Relaxed point defects in Li3PO4 (Pmn21)

Each is one defect in a periodic cell, named by the atoms that it adds and removes. Nearby atoms may have rearranged, and its site needn't be the most stable one. Unless it was free, the lattice is the bulk crystal's, which may come from another functional.

One interstitial H atom (HLi48O64P16, charge +1), loosely relaxed in HSE06:
129
Lattice="-6.0866 0 9.6606 6.0866 0 9.6606 -6.0866 10.4259 0" pbc="T T T"
O -6.065 9.496 1.546
O -1.77 1.63 1.913
O -3.033 4.676 1.935
O -4.292 6.854 1.888
Li -0.021 0.812 2.39
Li -1.53 3.51 2.368
P -3.035 6.137 2.406
Li -4.553 8.706 2.367
O -3.038 6.195 3.945
O 0.03 0.53 4.338
O -1.249 3.573 4.309
O -4.849 8.746 4.316
O -7.368 8.805 4.32
Li -1.459 6.885 4.748
Li -1.497 1.7 4.785
Li 1.5 1.675 4.796
P 0.013 4.288 4.82
Li -3.033 4.405 4.759
Li -4.645 6.851 4.753
P -6.096 9.498 4.829
Li -3.184 8.958 5.19
O -6.098 4.279 6.345
O 0.006 4.279 6.354
O -6.084 9.478 6.363
O -1.784 1.637 6.729
O 1.792 1.61 6.709
O -4.308 1.654 6.732
O -3.042 4.711 6.717
O -7.868 6.852 6.724
O -4.295 6.901 6.687
O -1.786 6.9 6.677
O -3.057 9.845 6.824
O -9.148 9.89 6.754
Li -0.003 0.822 7.188
P -3.05 0.926 7.236
Li -4.545 3.536 7.19
Li -1.543 3.529 7.182
Li 1.542 3.508 7.195
Li -6.097 6.04 7.19
Li 0.01 6.037 7.189
P -3.039 6.168 7.203
Li -7.634 8.723 7.19
P 3.04 0.898 7.257
Li -4.614 8.721 7.305
Li -1.51 8.733 7.286
O -3.035 6.2 8.736
O -3.049 0.954 8.774
O 3.04 0.963 8.787
O -7.339 3.584 9.139
O -4.812 3.587 9.139
O -1.264 3.605 9.125
O 1.26 3.592 9.131
O -7.341 8.8 9.141
O -6.078 0.561 9.189
O 0.007 0.553 9.152
O -6.076 5.762 9.159
O -0.001 5.776 9.152
O -4.825 8.798 9.188
O -1.264 8.815 9.178
Li -1.479 1.731 9.537
Li -9.133 9.58 9.51
Li -4.588 1.727 9.594
Li 1.508 1.726 9.62
Li 4.58 1.717 9.633
P -6.078 4.304 9.648
P 0.001 4.318 9.638
Li -3.036 4.429 9.588
Li 3.045 4.403 9.608
Li -7.583 6.915 9.603
Li -4.575 6.921 9.621
Li -1.503 6.932 9.622
Li 1.506 6.924 9.606
Li -3.046 9.62 9.632
P -6.092 9.531 9.662
P 0.007 9.527 9.672
O -6.077 4.267 11.183
O 0.002 4.283 11.174
O -6.109 9.525 11.198
O -1.755 1.639 11.506
O -9.114 9.866 11.465
O 1.797 1.652 11.56
O -3.042 4.682 11.569
O -7.852 6.85 11.564
O -4.307 6.854 11.551
O -1.783 6.858 11.554
O -3.051 9.886 11.593
O -4.271 1.636 11.67
P -2.991 0.876 11.945
Li 0.06 0.857 12.01
Li -4.541 3.549 12.044
Li -1.533 3.548 12.007
Li 1.541 3.526 12.021
Li -6.069 6.02 12.006
Li -0.007 6.042 12.003
Li -7.621 8.698 11.955
Li -4.564 8.727 12.003
Li -1.541 8.729 12.027
P 3.048 0.919 12.078
P -3.045 6.14 12.062
O -2.867 0.751 13.556
O 3.043 0.945 13.614
O -3.051 6.167 13.597
H -8.362 10.372 13.73
O -4.951 8.778 13.94
O 0.01 0.611 14.007
O -4.81 3.557 13.983
O -1.273 3.585 13.96
O 1.254 3.599 13.963
O -6.068 5.743 13.975
O -0.029 5.76 13.972
O -7.492 8.998 13.971
Li -3.047 4.427 14.449
Li -4.587 6.915 14.441
Li -1.521 6.925 14.442
Li -3.062 9.612 14.438
Li 1.537 1.745 14.454
Li -1.416 1.802 14.528
P -0.011 4.309 14.471
P -6.132 9.58 14.49
O -6.123 9.509 16.016
O -1.784 1.604 16.388
O -3.045 4.676 16.407
O -4.303 6.858 16.38
Li 0.008 0.844 16.892
Li -1.545 3.517 16.874
P -3.044 6.135 16.894
Li -4.566 8.724 16.855
O -3.042 6.164 18.429
O -4.835 8.8 18.794

One interstitial H atom (HLi48O64P16, atomic moments summing to 0.6 μB), loosely relaxed in HSE06:
129
Lattice="-6.0866 0 9.6606 6.0866 0 9.6606 -6.0866 10.4259 0" pbc="T T T"
O -6.087 9.489 1.518
O -1.786 1.637 1.881
O -3.047 4.665 1.915
O -4.308 6.85 1.898
Li 0.001 0.835 2.337
Li -1.539 3.51 2.361
P -3.044 6.125 2.4
Li -4.548 8.73 2.36
O -3.038 6.154 3.936
O 0.001 0.589 4.292
O -1.263 3.583 4.3
O -7.349 8.832 4.301
O -4.822 8.83 4.301
Li -1.51 1.714 4.772
Li 1.513 1.713 4.773
P 0.001 4.299 4.811
Li -3.04 4.391 4.777
Li -4.578 6.916 4.77
Li -1.5 6.913 4.787
P -6.085 9.564 4.795
Li -3.038 9.615 4.772
H -6.086 7.545 5.881
O -6.087 4.285 6.341
O 0 4.26 6.347
O -6.086 9.569 6.338
O -4.312 1.636 6.722
O -1.786 1.638 6.717
O 1.788 1.64 6.718
O -3.027 4.658 6.749
O -1.744 6.83 6.738
O -7.912 6.852 6.739
O -4.26 6.852 6.739
O -9.136 9.882 6.738
O -3.036 9.882 6.738
P -3.047 0.915 7.225
Li 0.001 0.865 7.206
P 3.049 0.915 7.225
Li -4.548 3.514 7.189
Li -1.535 3.503 7.196
Li 1.536 3.503 7.196
Li -6.086 6.025 7.201
Li 0 6.014 7.202
P -3.01 6.114 7.243
Li -7.625 8.737 7.182
Li -4.547 8.737 7.182
Li -1.532 8.716 7.194
O -3.041 0.941 8.761
O 3.044 0.941 8.761
O -3.018 6.137 8.779
O -7.349 3.582 9.134
O -4.823 3.581 9.134
O -1.261 3.569 9.137
O 1.262 3.569 9.137
O -7.347 8.793 9.127
O -4.824 8.791 9.127
O -1.262 8.793 9.137
O -6.086 0.548 9.155
O 0.001 0.548 9.159
O -6.086 5.763 9.158
O 0.001 5.751 9.168
Li -4.578 1.706 9.601
Li -1.506 1.699 9.612
Li 1.509 1.699 9.612
Li 4.581 1.706 9.601
P -6.086 4.302 9.642
P 0.001 4.29 9.648
Li -3.038 4.383 9.613
Li 3.039 4.383 9.613
Li -7.601 6.915 9.601
Li -4.57 6.914 9.602
Li -1.496 6.916 9.618
Li 1.498 6.916 9.619
P -6.085 9.512 9.64
P 0.001 9.515 9.642
Li -9.128 9.606 9.6
Li -3.043 9.607 9.601
O -6.087 4.272 11.178
O 0 4.256 11.183
O -6.086 9.476 11.176
O -4.299 1.638 11.542
O -1.775 1.631 11.548
O 1.777 1.632 11.549
O -7.869 6.845 11.549
O -3.039 4.665 11.577
O -4.303 6.845 11.55
O -1.777 6.85 11.559
O -9.127 9.879 11.567
O -3.045 9.879 11.568
Li 0.001 0.815 12.015
Li -4.547 3.511 12.021
Li -1.538 3.503 12.029
Li 1.538 3.503 12.029
Li -6.086 6.034 12.019
Li 0.001 6.023 12.005
Li -7.624 8.719 12.023
Li -4.548 8.719 12.023
Li -1.538 8.73 12.021
P -3.04 0.913 12.053
P 3.041 0.913 12.054
P -3.041 6.125 12.061
O -3.04 0.944 13.589
O 3.043 0.944 13.59
O -3.046 6.154 13.597
O 0.001 5.736 13.947
O 0.001 0.541 13.984
O -4.822 3.582 13.961
O -1.265 3.563 13.972
O 1.266 3.562 13.972
O -6.086 5.76 13.988
O -7.35 8.788 13.968
O -4.822 8.787 13.969
Li -1.503 1.696 14.439
Li 1.505 1.696 14.439
Li -3.046 4.391 14.438
Li -4.585 6.912 14.448
Li -1.506 6.917 14.43
Li -3.047 9.615 14.433
P 0.001 4.288 14.464
P -6.086 9.509 14.474
O -6.087 9.485 16.01
O -1.773 1.635 16.383
O -3.058 4.659 16.41
O -4.342 6.831 16.399
Li 0.001 0.818 16.85
Li -1.538 3.514 16.849
P -3.076 6.115 16.904
Li -4.553 8.717 16.855
O -3.066 6.138 18.439
O -4.823 8.791 18.799

One interstitial H atom (HLi48O64P16, charge -1), loosely relaxed in HSE06:
129
Lattice="-6.0866 0 9.6606 6.0866 0 9.6606 -6.0866 10.4259 0" pbc="T T T"
O -6.087 9.466 1.5
O -1.775 1.628 1.897
O -3.042 4.658 1.918
O -4.3 6.843 1.883
Li -1.528 3.493 2.375
P -3.047 6.119 2.406
Li -4.539 8.748 2.376
Li 0 0.718 2.498
O -3.055 6.142 3.94
O -7.459 8.873 4.24
O -4.713 8.873 4.238
O -1.26 3.551 4.313
O 0 0.438 4.384
Li -1.453 1.587 4.779
Li 1.455 1.586 4.778
P 0.002 4.273 4.817
Li -3.047 4.375 4.779
Li -1.515 6.902 4.784
Li -4.64 6.999 4.784
Li -3.059 9.627 4.767
P -6.086 9.304 4.913
H -6.086 7.841 5.459
O -6.086 4.315 6.327
O 0.001 4.253 6.355
O -6.086 9.644 6.458
O -4.336 1.641 6.736
O -1.817 1.668 6.734
O 1.818 1.668 6.733
O -3.035 4.662 6.749
O -1.74 6.823 6.741
O -7.915 6.865 6.755
O -4.255 6.865 6.753
O -9.149 9.896 6.753
O -3.024 9.894 6.753
Li -6.086 6.13 7.103
P -3.064 0.928 7.237
Li 0.001 0.899 7.168
P 3.065 0.927 7.236
Li -4.562 3.528 7.185
Li -1.546 3.509 7.187
Li 1.548 3.51 7.187
Li 0.001 6.011 7.197
P -3.015 6.119 7.246
Li -1.541 8.715 7.183
Li -7.59 8.756 7.184
Li -4.583 8.756 7.183
O -3.061 0.952 8.775
O 3.062 0.951 8.774
O -3.014 6.134 8.784
O -7.348 3.585 9.134
O -4.824 3.584 9.135
O -1.261 3.574 9.131
O 1.262 3.574 9.131
O -6.086 5.769 9.145
O -1.263 8.786 9.12
O 0.001 0.557 9.18
O 0.001 5.754 9.168
O -7.351 8.797 9.152
O -4.822 8.796 9.152
Li -4.599 1.701 9.627
Li -1.511 1.701 9.603
Li 1.513 1.701 9.603
Li 4.6 1.701 9.626
P -6.086 4.312 9.637
P 0.001 4.292 9.644
Li -3.039 4.381 9.616
Li 3.04 4.381 9.615
Li -7.601 6.917 9.599
Li -4.57 6.917 9.6
Li -1.498 6.919 9.617
Li 1.5 6.919 9.617
P 0.001 9.506 9.631
Li -9.129 9.613 9.595
Li -3.043 9.613 9.595
P -6.086 9.52 9.653
O -6.087 4.282 11.174
O 0 4.255 11.178
O -6.087 9.484 11.191
O -1.781 1.651 11.532
O 1.782 1.652 11.532
O -1.784 6.843 11.543
O -9.11 9.891 11.549
O -3.062 9.892 11.549
O -4.311 1.629 11.559
O -3.044 4.658 11.579
O -7.865 6.838 11.561
O -4.306 6.838 11.562
Li 0 0.826 12.009
Li -4.557 3.494 12.035
Li -1.539 3.505 12.035
Li 1.54 3.506 12.035
Li -6.086 6.03 12.029
Li 0.001 6.035 11.996
Li -7.632 8.721 12.024
Li -4.54 8.722 12.025
Li -1.546 8.748 12.038
P -3.037 0.919 12.052
P 3.037 0.919 12.052
P -3.037 6.12 12.067
O -3.012 0.954 13.584
O 3.014 0.954 13.584
O -3.029 6.141 13.601
O 0 5.7 13.89
O 0.001 0.531 13.98
O -1.263 3.535 13.976
O 1.266 3.536 13.977
O -4.823 3.551 13.974
O -6.085 5.735 13.989
O -7.349 8.777 13.968
O -4.823 8.777 13.969
P 0.001 4.281 14.449
Li -3.037 4.375 14.44
Li -4.568 6.902 14.445
Li -1.442 6.999 14.444
Li -3.026 9.627 14.429
Li -1.501 1.687 14.451
Li 1.503 1.687 14.451
P -6.086 9.499 14.47
O -6.086 9.479 16.007
O -1.749 1.639 16.396
O -3.05 4.663 16.411
O -4.344 6.825 16.401
Li -1.524 3.527 16.845
Li -4.545 8.715 16.843
Li 0.001 0.809 16.853
P -3.07 6.12 16.907
O -3.071 6.134 18.445
O 0 0.539 18.804
O -4.823 8.785 18.78
